Relaxed surfaces of Cr5Se8 (C2/m)

Miller indices refer to the conventional cell with roughly a = 18.8 Å, b = 3.6 Å, c = 8.9 Å, beta = 103.8°. A slab's termination, or an adsorbate's site, needn't be the most stable one. Unless it was free, the lattice is the bulk crystal's, which may come from another functional.

A (20-1) slab (10 Cr and 16 Se atoms, net moment 28 μB), relaxed in RPBE:
26
Lattice="3.6569 0 0 1.8285 11.5171 0 0 0 26.8427" pbc="T T F"
Se 1.828 5.758 7.148
Se 1.828 2.279 7.306
Cr 3.657 4.117 7.504
Se 1.828 10.783 8.554
Cr 3.657 1.683 9.182
Se 3.657 7.758 9.683
Cr 1.828 6.001 9.755
Se 3.657 4.237 9.901
Cr 3.657 10.339 10.192
Se 1.828 1.227 10.813
Se 1.828 9.789 12.079
Cr 3.657 7.843 12.207
Se 1.828 6.162 12.289
Se 1.828 0.502 14.554
Cr 1.828 10.339 14.636
Se 3.657 8.392 14.764
Se 1.828 5.438 16.03
Cr 1.828 7.843 16.651
Se 3.657 2.428 16.942
Cr 1.828 0.663 17.088
Se 1.828 10.423 17.16
Cr 3.657 4.982 17.661
Se 3.657 7.399 18.289
Cr 3.657 2.548 19.339
Se 1.828 4.385 19.537
Se 1.828 0.906 19.695

A (20-1) slab with H added as an adsorbate (20 Cr, 1 H and 32 Se atoms, net moment 57 μB), relaxed in RPBE with the first 26 atoms held:
53
Lattice="7.3139 0 0 1.8285 11.5171 0 0 0 26.8427" pbc="T T F"
Se 1.828 5.758 5.898
Se 5.485 5.758 5.898
Se 1.828 2.279 6.056
Se 5.485 2.279 6.056
Cr 3.657 4.117 6.254
Cr 7.314 4.117 6.254
Se 1.828 10.783 7.304
Se 5.485 10.783 7.304
Cr 3.657 1.683 7.932
Cr 7.314 1.683 7.932
Se 3.657 7.758 8.433
Se 7.314 7.758 8.433
Cr 1.828 6.001 8.505
Cr 5.485 6.001 8.505
Se 3.657 4.237 8.651
Se 7.314 4.237 8.651
Cr 3.657 10.339 8.942
Cr 7.314 10.339 8.942
Se 1.828 1.227 9.563
Se 5.485 1.227 9.563
Se 1.828 9.789 10.829
Se 5.485 9.789 10.829
Se 1.828 6.162 11.039
Se 5.485 6.162 11.039
Cr 3.657 7.843 10.957
Cr 7.314 7.843 10.957
Se 1.829 0.544 13.307
Se 5.488 0.542 13.31
Cr 1.837 10.386 13.371
Cr 5.48 10.392 13.376
Se 3.658 8.404 13.533
Se 7.316 8.401 13.521
Se 1.84 5.455 14.84
Se 5.475 5.456 14.844
Cr 1.749 7.909 15.347
Cr 5.569 7.914 15.349
Se 7.318 2.443 15.747
Cr 1.817 0.686 15.843
Se 3.657 2.42 15.789
Cr 5.502 0.685 15.85
Se 1.821 10.448 15.91
Se 5.497 10.456 15.908
Cr 3.655 4.857 16.478
Cr 7.317 4.988 16.469
Se 3.658 7.364 16.925
Se 7.316 7.43 17.051
Cr 3.659 2.5 18.218
Cr 7.313 2.527 18.16
Se 1.826 4.375 18.349
Se 5.489 4.377 18.344
H 3.653 7.953 18.296
Se 1.817 0.864 18.473
Se 5.499 0.866 18.48

A (20-1) slab with H added as an adsorbate (20 Cr, 1 H and 32 Se atoms, net moment 57 μB), relaxed in RPBE with the first 26 atoms held:
53
Lattice="7.3139 0 0 1.8285 11.5171 0 0 0 26.8427" pbc="T T F"
Se 1.828 5.758 5.898
Se 5.485 5.758 5.898
Se 1.828 2.279 6.056
Se 5.485 2.279 6.056
Cr 3.657 4.117 6.254
Cr 7.314 4.117 6.254
Se 1.828 10.783 7.304
Se 5.485 10.783 7.304
Cr 3.657 1.683 7.932
Cr 7.314 1.683 7.932
Se 3.657 7.758 8.433
Se 7.314 7.758 8.433
Cr 1.828 6.001 8.505
Cr 5.485 6.001 8.505
Se 3.657 4.237 8.651
Se 7.314 4.237 8.651
Cr 3.657 10.339 8.942
Cr 7.314 10.339 8.942
Se 1.828 1.227 9.563
Se 5.485 1.227 9.563
Se 1.828 9.789 10.829
Se 5.485 9.789 10.829
Se 1.828 6.162 11.039
Se 5.485 6.162 11.039
Cr 3.657 7.843 10.957
Cr 7.314 7.843 10.957
Se 1.828 0.516 13.347
Se 5.487 0.512 13.328
Cr 1.833 10.343 13.392
Cr 5.482 10.345 13.389
Se 3.655 8.384 13.511
Se 7.316 8.385 13.511
Se 5.486 5.405 14.724
Se 1.829 5.389 14.768
Cr 1.828 7.804 15.388
Cr 5.487 7.828 15.37
Cr 5.488 0.604 15.843
Cr 1.827 0.637 15.887
Se 3.665 2.385 15.852
Se 7.307 2.386 15.852
Se 1.835 10.385 15.918
Se 5.481 10.389 15.918
Cr 3.709 4.964 16.364
Cr 7.263 4.966 16.364
Se 3.665 7.365 17.025
Se 7.307 7.365 17.026
Se 1.829 4.316 18.234
Cr 3.763 2.423 18.285
Cr 7.21 2.424 18.285
Se 5.486 4.359 18.344
Se 5.486 0.722 18.509
Se 1.829 0.857 18.534
H 1.829 5.376 19.278

A (20-1) slab with OH added as an adsorbate (20 Cr, 1 H, 1 O and 32 Se atoms, net moment 55 μB), relaxed in RPBE with the first 26 atoms held:
54
Lattice="7.3139 0 0 1.8285 11.5171 0 0 0 26.8427" pbc="T T F"
Se 1.828 5.758 5.898
Se 5.485 5.758 5.898
Se 1.828 2.279 6.056
Se 5.485 2.279 6.056
Cr 3.657 4.117 6.254
Cr 7.314 4.117 6.254
Se 1.828 10.783 7.304
Se 5.485 10.783 7.304
Cr 3.657 1.683 7.932
Cr 7.314 1.683 7.932
Se 3.657 7.758 8.433
Se 7.314 7.758 8.433
Cr 1.828 6.001 8.505
Cr 5.485 6.001 8.505
Se 3.657 4.237 8.651
Se 7.314 4.237 8.651
Cr 3.657 10.339 8.942
Cr 7.314 10.339 8.942
Se 1.828 1.227 9.563
Se 5.485 1.227 9.563
Se 1.828 9.789 10.829
Se 5.485 9.789 10.829
Se 1.828 6.162 11.039
Se 5.485 6.162 11.039
Cr 3.657 7.843 10.957
Cr 7.314 7.843 10.957
Se 1.834 0.498 13.31
Se 5.481 0.503 13.334
Cr 1.826 10.342 13.384
Cr 5.488 10.341 13.395
Se 3.658 8.39 13.507
Se 7.312 8.382 13.51
Se 1.845 5.415 14.776
Se 5.461 5.416 14.751
Cr 1.841 7.822 15.388
Cr 5.471 7.81 15.389
Se 7.317 2.423 15.6
Cr 1.837 0.66 15.857
Cr 5.476 0.667 15.888
Se 3.662 2.404 15.865
Se 1.831 10.41 15.894
Se 5.488 10.412 15.913
Cr 3.672 4.934 16.424
Cr 7.302 4.98 16.386
Se 3.658 7.369 17.044
Se 7.313 7.391 17.009
Cr 7.392 2.559 17.971
Se 1.726 4.428 18.197
Se 5.6 4.367 18.256
Se 1.828 0.859 18.429
Cr 3.843 2.379 18.435
Se 5.656 0.799 18.454
O 3.627 2.862 20.177
H 2.938 2.377 20.664

A (20-1) slab (20 Cr and 32 Se atoms, net moment 56 μB), relaxed in RPBE with the first 26 atoms held:
52
Lattice="7.3139 0 0 1.8285 11.5171 0 0 0 26.8427" pbc="T T F"
Se 1.828 5.758 5.898
Se 5.485 5.758 5.898
Se 1.828 2.279 6.056
Se 5.485 2.279 6.056
Cr 3.657 4.117 6.254
Cr 7.314 4.117 6.254
Se 1.828 10.783 7.304
Se 5.485 10.783 7.304
Cr 3.657 1.683 7.932
Cr 7.314 1.683 7.932
Se 3.657 7.758 8.433
Se 7.314 7.758 8.433
Cr 1.828 6.001 8.505
Cr 5.485 6.001 8.505
Se 3.657 4.237 8.651
Se 7.314 4.237 8.651
Cr 3.657 10.339 8.942
Cr 7.314 10.339 8.942
Se 1.828 1.227 9.563
Se 5.485 1.227 9.563
Se 1.828 9.789 10.829
Se 5.485 9.789 10.829
Se 1.828 6.162 11.039
Se 5.485 6.162 11.039
Cr 3.657 7.843 10.957
Cr 7.314 7.843 10.957
Se 1.827 0.507 13.304
Se 5.483 0.507 13.305
Cr 1.826 10.344 13.383
Cr 5.484 10.345 13.387
Se 3.657 8.395 13.514
Se 7.313 8.394 13.515
Se 1.824 5.441 14.786
Se 5.485 5.442 14.782
Cr 1.825 7.848 15.401
Cr 5.48 7.849 15.401
Se 3.656 2.429 15.703
Se 7.311 2.436 15.676
Cr 1.823 0.667 15.839
Cr 5.487 0.667 15.841
Se 1.827 10.425 15.908
Se 5.483 10.429 15.908
Cr 3.657 4.98 16.407
Cr 7.309 4.993 16.42
Se 3.653 7.397 17.041
Se 7.31 7.409 17.038
Cr 7.313 2.546 18.071
Cr 3.653 2.557 18.103
Se 1.818 4.386 18.289
Se 5.493 4.387 18.291
Se 1.827 0.908 18.443
Se 5.483 0.91 18.445
